Relaxed surfaces of TcLi2F6 (P42/mnm)

Miller indices refer to the conventional cell with roughly a = 4.6 Å, c = 9.1 Å. A slab's termination, or an adsorbate's site, needn't be the most stable one. Unless it was free, the lattice is the bulk crystal's, which may come from another functional.

A (110) slab (48 F, 16 Li and 8 Tc atoms), relaxed in r2SCAN+rVV10:
72
Lattice="6.5428 0 0 0 9.0077 0 0 0 28.1395" pbc="T T F"
F 0 0 7.225
F 3.271 3.049 7.904
F 3.271 5.959 7.904
Tc 0 0 9.084
F 1.301 1.463 9.108
F 5.242 1.463 9.108
F 1.308 4.504 9.118
Tc 3.271 4.504 9.127
F 5.235 4.504 9.118
F 1.301 7.544 9.108
F 5.242 7.544 9.108
Li 3.271 1.596 9.269
Li 0 3.033 9.288
Li 0 5.975 9.288
Li 3.271 7.412 9.269
F 3.271 0 10.438
F 3.271 3.068 10.478
F 3.271 5.939 10.478
F 0 0 11.077
F 0 3.053 11.18
F 0 5.954 11.18
Tc 3.271 0 12.403
Li 0 1.431 12.407
F 1.983 1.45 12.41
F 4.56 1.45 12.41
Li 3.271 3.041 12.424
Li 3.271 5.966 12.424
Li 0 7.577 12.407
F 1.983 7.558 12.41
F 4.56 7.558 12.41
Tc 0 4.504 12.479
F 1.939 4.504 12.469
F 4.603 4.504 12.469
F 0 3.036 13.741
F 0 5.972 13.741
F 0 0 13.795
F 3.271 0 14.344
F 3.271 3.036 14.399
F 3.271 5.972 14.399
Tc 0 0 15.736
F 1.288 1.45 15.73
Li 3.271 1.431 15.733
F 5.254 1.45 15.73
Li 0 3.041 15.716
F 1.332 4.504 15.67
Tc 3.271 4.504 15.661
F 5.211 4.504 15.67
Li 0 5.966 15.716
F 1.288 7.558 15.73
Li 3.271 7.577 15.733
F 5.254 7.558 15.73
F 3.271 3.053 16.96
F 3.271 5.954 16.96
F 3.271 0 17.062
F 0 0 17.702
F 0 3.068 17.662
F 0 5.939 17.662
Li 0 1.596 18.87
Li 3.271 3.033 18.852
Li 3.271 5.975 18.852
Li 0 7.412 18.87
F 1.97 1.463 19.032
F 4.572 1.463 19.032
Tc 0 4.504 19.012
F 1.964 4.504 19.022
F 4.579 4.504 19.022
F 1.97 7.544 19.032
F 4.572 7.544 19.032
Tc 3.271 0 19.055
F 0 3.049 20.236
F 0 5.959 20.236
F 3.271 0 20.914

A (101) slab (36 F, 12 Li and 6 Tc atoms), relaxed in r2SCAN+rVV10:
54
Lattice="4.6265 0 0 0 10.1263 0 0 0 25.6183" pbc="T T F"
F 1.536 1.992 7.233
F 0.778 7.055 7.232
F 3.638 3.72 7.417
F 3.303 8.783 7.415
Li 2.341 0.232 7.582
Li 4.599 5.295 7.582
F 1.38 4.627 8.565
F 0.933 9.691 8.564
Tc 2.38 2.958 8.664
Tc 4.561 8.021 8.663
F 3.377 1.288 8.807
F 3.563 6.352 8.806
F 1.054 2.284 9.933
F 1.26 7.347 9.932
Li 0.029 0.592 10.113
F 3.289 3.876 10.13
Li 2.285 5.655 10.113
F 3.651 8.939 10.129
Li 0.023 3.193 11.4
F 0.939 5.003 11.364
Li 2.29 8.256 11.399
F 1.375 10.067 11.363
F 3.662 1.481 11.564
F 3.279 6.544 11.564
F 1.377 2.531 12.688
F 0.936 7.594 12.687
Tc 2.313 0.836 12.809
Tc 0 5.899 12.809
F 3.69 4.204 12.931
F 3.249 9.267 12.93
F 0.965 0.191 14.054
F 1.348 5.254 14.055
Li 2.336 3.541 14.22
Li 4.603 8.604 14.218
F 3.252 1.731 14.255
F 3.687 6.795 14.254
Li 4.598 1.08 15.505
F 0.976 2.859 15.489
Li 2.342 6.143 15.505
F 1.338 7.922 15.488
F 3.367 4.451 15.687
F 3.572 9.514 15.685
F 1.249 0.383 16.811
F 1.064 5.446 16.812
Tc 0.066 3.776 16.956
Tc 2.247 8.839 16.954
F 3.693 2.107 17.054
F 3.246 7.17 17.053
Li 2.285 1.439 18.036
Li 0.027 6.503 18.036
F 1.324 3.014 18.203
F 0.988 8.078 18.202
F 3.848 4.742 18.386
F 3.091 9.805 18.385

A (211) slab (72 F, 24 Li and 12 Tc atoms), relaxed in r2SCAN+rVV10:
108
Lattice="10.1263 0 0 4.2275 9.4419 0 0 0 28.1149" pbc="T T F"
F 12.975 8.7 7.278
F 4.069 4.219 7.54
F 6.747 3.159 8.185
F 10.58 7.812 8.21
F 4.531 1.659 8.416
Li 2.465 4.767 8.538
Li 5.449 0.058 8.555
F 3.046 6.496 8.872
Tc 5.039 3.424 8.984
Tc 12.297 8.249 8.952
F 7.242 0.578 9.106
F 10.841 4.854 9.21
F 2.057 0.648 9.592
F 5.657 5.213 9.566
Li 7.612 2.302 9.796
Li 4.762 6.927 9.826
F 14.023 8.744 9.772
F 3.319 3.719 9.91
F 8.881 8.928 10.147
F 8.437 3.978 10.21
F 6.568 7.499 10.374
Li 10.438 0.938 10.538
Li 7.34 5.694 10.463
F 5.916 2.637 10.571
F 11.621 7.763 10.77
F 10.971 2.779 10.926
Tc 10.144 4.541 10.973
F 9.24 6.262 11.01
Tc 7.181 9.237 11.037
F 8.655 1.388 11.243
F 4.169 6.498 11.569
F 3.578 1.522 11.668
Li 2.707 3.305 11.692
F 11.83 5.104 11.744
Li 9.915 8.029 11.67
F 1.263 0.08 11.962
F 6.75 5.334 12.217
F 6.314 0.385 12.31
Li 12.461 6.908 12.318
Li 5.308 2.165 12.359
F 4.411 3.925 12.498
F 8.086 8.361 12.534
F 9.477 4.165 12.777
Tc 8.015 0.959 13.043
F 13.118 8.672 12.962
F 7.14 2.688 13.129
Tc 5.04 5.659 13.094
F 10.744 7.189 13.275
F 2.068 2.917 13.52
F 5.677 7.399 13.668
F 9.726 1.534 13.758
Li 7.778 4.442 13.765
Li 4.805 9.172 13.775
F 3.33 5.998 13.93
F 4.682 1.75 14.185
Li 7.435 8.017 14.34
F 2.336 0.349 14.447
Li 10.361 3.305 14.35
F 8.412 6.213 14.357
F 5.944 4.83 14.595
F 7.395 0.558 14.84
Tc 2.972 2.088 15.021
F 10.999 5.059 14.985
Tc 10.124 6.788 15.071
F 9.248 8.517 15.153
F 8.662 3.582 15.338
F 3.602 3.823 15.617
F 4.154 8.828 15.581
Li 5.678 0.839 15.797
Li 2.704 5.582 15.756
F 11.825 7.362 15.805
F 1.262 2.414 15.898
F 6.75 7.667 16.153
F 6.309 2.643 16.371
Li 5.306 4.442 16.423
F 4.435 6.225 16.447
Li 12.451 9.16 16.445
F 3.843 1.249 16.546
F 9.483 6.359 16.872
F 8.899 1.485 17.105
Tc 7.995 3.206 17.142
Tc 5.059 7.952 17.078
F 7.168 4.968 17.189
F 10.745 9.426 17.345
F 12.223 5.11 17.544
Li 7.701 6.809 17.577
F 1.445 0.248 17.741
Li 10.799 2.053 17.652
F 9.702 3.77 17.905
F 13.485 8.261 17.968
F 4.694 4.028 18.205
Li 3.251 0.82 18.289
Li 10.527 5.445 18.319
F 8.344 8.445 18.343
F 2.356 2.534 18.549
F 5.955 7.099 18.523
F 7.298 2.893 18.905
F 10.897 7.169 19.009
Tc 2.974 4.323 19.131
F 4.966 1.251 19.243
Tc 10.069 8.94 19.162
Li 5.548 2.981 19.577
Li 12.689 7.689 19.559
F 3.482 6.089 19.699
F 11.392 4.588 19.93
F 11.786 9.377 19.905
F 3.944 3.528 20.575
F 9.391 8.489 20.837

A (001) slab (24 F, 8 Li and 4 Tc atoms), relaxed in r2SCAN+rVV10:
36
Lattice="4.6265 0 0 0 4.6265 0 0 0 30.8807" pbc="T T F"
F 3.671 0.955 7.259
F 0.955 3.671 7.259
Li 2.313 2.313 7.395
Tc 0 0 8.647
F 1.372 1.372 8.693
F 3.255 3.255 8.693
F 3.717 0.91 10.111
F 0.91 3.717 10.111
Li 2.313 2.313 10.177
Li 0 0 11.699
F 1.403 1.403 11.735
F 3.223 3.223 11.735
F 3.687 0.94 13.185
Tc 2.313 2.313 13.191
F 0.94 3.687 13.185
Li 0 0 14.647
F 1.403 1.403 14.643
F 3.224 3.224 14.643
F 3.716 0.91 16.237
Li 2.313 2.313 16.234
F 0.91 3.716 16.237
Tc 0 0 17.69
F 1.373 1.373 17.696
F 3.253 3.253 17.696
F 3.717 0.91 19.145
F 0.91 3.717 19.145
Li 2.313 2.313 19.182
Li 0 0 20.704
F 1.404 1.404 20.769
F 3.223 3.223 20.769
F 3.685 0.941 22.188
Tc 2.313 2.313 22.234
F 0.941 3.685 22.188
Li 0 0 23.486
F 1.358 1.358 23.622
F 3.269 3.269 23.622

A (001) slab (36 F, 12 Li and 6 Tc atoms), relaxed in r2SCAN+rVV10 with the first 24 atoms held:
54
Lattice="4.6265 0 0 0 4.6265 0 0 0 39.8884" pbc="T T F"
F 1.403 1.403 14.642
F 3.224 3.224 14.642
Li 0 0 14.653
F 3.716 0.91 16.239
Li 2.313 2.313 16.228
F 0.91 3.716 16.239
Tc 0 0 17.692
F 1.374 1.374 17.692
F 3.253 3.253 17.692
F 3.716 0.91 19.146
F 0.91 3.716 19.146
Li 2.313 2.313 19.157
Li 0 0 20.731
F 1.403 1.403 20.743
F 3.224 3.224 20.743
F 3.687 0.94 22.196
Tc 2.313 2.313 22.196
F 0.94 3.687 22.196
F 1.403 1.403 23.649
F 3.224 3.224 23.649
Li 0 0 23.661
F 3.716 0.91 25.247
Li 2.313 2.313 25.235
F 0.91 3.716 25.247
F 3.671 0.955 7.259
F 0.955 3.671 7.259
Li 2.313 2.313 7.395
Tc 0 0 8.648
F 1.372 1.372 8.693
F 3.255 3.255 8.693
F 3.717 0.91 10.112
F 0.91 3.717 10.112
Li 2.313 2.313 10.177
Li 0 0 11.699
F 1.403 1.403 11.734
F 3.224 3.224 11.734
F 3.687 0.94 13.185
Tc 2.313 2.313 13.189
F 0.94 3.687 13.185
Tc 0 0 26.699
F 1.373 1.373 26.703
F 3.253 3.253 26.703
F 3.716 0.91 28.154
Li 2.313 2.313 28.189
F 0.91 3.716 28.154
Li 0 0 29.712
F 1.403 1.403 29.776
F 3.223 3.223 29.776
F 3.685 0.941 31.195
Tc 2.313 2.313 31.24
F 0.941 3.685 31.195
Li 0 0 32.494
F 1.358 1.358 32.629
F 3.268 3.268 32.629

A (110) slab (72 F, 24 Li and 12 Tc atoms), relaxed in r2SCAN+rVV10 with the first 36 atoms held:
108
Lattice="6.5428 0 0 0 9.0077 0 0 0 34.6823" pbc="T T F"
F 3.271 0 14.377
F 3.271 3.05 14.418
F 3.271 5.957 14.418
Tc 0 0 15.705
F 1.287 1.453 15.705
Li 3.271 1.465 15.705
F 5.255 1.453 15.705
Li 0 3.039 15.705
F 1.329 4.504 15.705
Tc 3.271 4.504 15.705
F 5.214 4.504 15.705
Li 0 5.968 15.705
Li 3.271 7.543 15.705
F 1.287 7.554 15.705
F 5.255 7.554 15.705
F 3.271 0 17.034
F 3.271 3.05 16.993
F 3.271 5.957 16.993
F 0 0 17.648
F 0 3.05 17.689
F 0 5.957 17.689
Tc 3.271 0 18.977
Li 0 1.465 18.977
F 1.984 1.453 18.977
F 4.559 1.453 18.977
Li 3.271 3.039 18.977
Tc 0 4.504 18.977
F 1.943 4.504 18.977
F 4.6 4.504 18.977
Li 3.271 5.968 18.977
Li 0 7.543 18.977
F 1.984 7.554 18.977
F 4.559 7.554 18.977
F 0 0 20.306
F 0 3.05 20.264
F 0 5.957 20.264
F 0 0 7.229
F 3.271 3.05 7.918
F 3.271 5.958 7.918
Tc 0 0 9.088
F 1.302 1.462 9.114
F 5.241 1.462 9.114
F 1.307 4.504 9.13
Tc 3.271 4.504 9.142
F 5.235 4.504 9.13
F 1.302 7.545 9.114
F 5.241 7.545 9.114
Li 3.271 1.595 9.285
Li 0 3.034 9.291
Li 0 5.974 9.291
Li 3.271 7.413 9.285
F 3.271 0 10.464
F 3.271 3.067 10.491
F 3.271 5.941 10.491
F 0 0 11.079
F 0 3.05 11.182
F 0 5.958 11.182
Tc 3.271 0 12.429
Li 0 1.428 12.401
F 1.985 1.451 12.43
F 4.558 1.451 12.43
Li 3.271 3.046 12.442
Li 3.271 5.961 12.442
Li 0 7.58 12.401
F 1.985 7.557 12.43
F 4.558 7.557 12.43
Tc 0 4.504 12.477
F 1.939 4.504 12.471
F 4.604 4.504 12.471
F 0 3.042 13.744
F 0 5.966 13.744
F 0 0 13.762
F 3.271 0 20.92
F 3.271 3.042 20.938
F 3.271 5.966 20.938
Li 0 3.046 22.241
F 1.333 4.504 22.211
Tc 3.271 4.504 22.205
F 5.21 4.504 22.211
Li 0 5.961 22.241
Tc 0 0 22.254
Li 3.271 1.428 22.281
F 1.286 1.451 22.253
F 5.256 1.451 22.253
F 1.286 7.557 22.253
Li 3.271 7.58 22.281
F 5.256 7.557 22.253
F 3.271 3.05 23.5
F 3.271 5.958 23.5
F 3.271 0 23.604
F 0 0 24.218
F 0 3.067 24.191
F 0 5.941 24.191
Li 0 1.595 25.397
Li 3.271 3.034 25.392
Li 3.271 5.974 25.392
Li 0 7.413 25.397
Tc 0 4.504 25.541
Tc 3.271 0 25.595
F 1.969 1.462 25.568
F 4.574 1.462 25.568
F 1.964 4.504 25.552
F 4.579 4.504 25.552
F 1.969 7.545 25.568
F 4.574 7.545 25.568
F 0 3.05 26.764
F 0 5.958 26.764
F 3.271 0 27.454
